Relaxed crystal structures

Ba3Ir2Zn7 (I4/mmm), relaxed in r2SCAN:
{"group": "I4/mmm", "cell": {"a": 4.889, "c": 26.445}, "sites": [["Ba", "2a", 0, 0, 0], ["Ba", "4e", 0, 0, 0.1817], ["Ir", "4e", 0, 0, 0.4084], ["Zn", "2b", 0, 0, 0.5], ["Zn", "4e", 0, 0, 0.318], ["Zn", "8g", 0, 0.5, 0.0909]]}

Ba7Sb3O2 (I4/mmm), relaxed in r2SCAN:
{"group": "I4/mmm", "cell": {"a": 5.343, "c": 29.05}, "sites": [["Ba", "2a", 0, 0, 0], ["Ba", "4e", 0, 0, 0.2012], ["Ba", "8g", 0, 0.5, 0.0955], ["Sb", "2b", 0, 0, 0.5], ["Sb", "4e", 0, 0, 0.3215], ["O", "4e", 0, 0, 0.0936]]}

Ba3Ce2O7 (I4/mmm), relaxed in r2SCAN:
{"group": "I4/mmm", "cell": {"a": 4.451, "c": 22.263}, "sites": [["Ba", "2a", 0, 0, 0], ["Ba", "4e", 0, 0, 0.1866], ["Ce", "4e", 0, 0, 0.3998], ["O", "2b", 0, 0, 0.5], ["O", "4e", 0, 0, 0.2997], ["O", "8g", 0, 0.5, 0.0981]]}

Ba3Pd2Zn7 (I4/mmm), relaxed in r2SCAN:
{"group": "I4/mmm", "cell": {"a": 4.853, "c": 27.268}, "sites": [["Ba", "2a", 0, 0, 0], ["Ba", "4e", 0, 0, 0.1902], ["Pd", "4e", 0, 0, 0.4117], ["Zn", "2b", 0, 0, 0.5], ["Zn", "4e", 0, 0, 0.322], ["Zn", "8g", 0, 0.5, 0.0955]]}

Ba3Rh2Zn7 (I4/mmm), relaxed in r2SCAN:
{"group": "I4/mmm", "cell": {"a": 4.88, "c": 26.462}, "sites": [["Ba", "2a", 0, 0, 0], ["Ba", "4e", 0, 0, 0.1833], ["Rh", "4e", 0, 0, 0.409], ["Zn", "2b", 0, 0, 0.5], ["Zn", "4e", 0, 0, 0.3191], ["Zn", "8g", 0, 0.5, 0.0913]]}
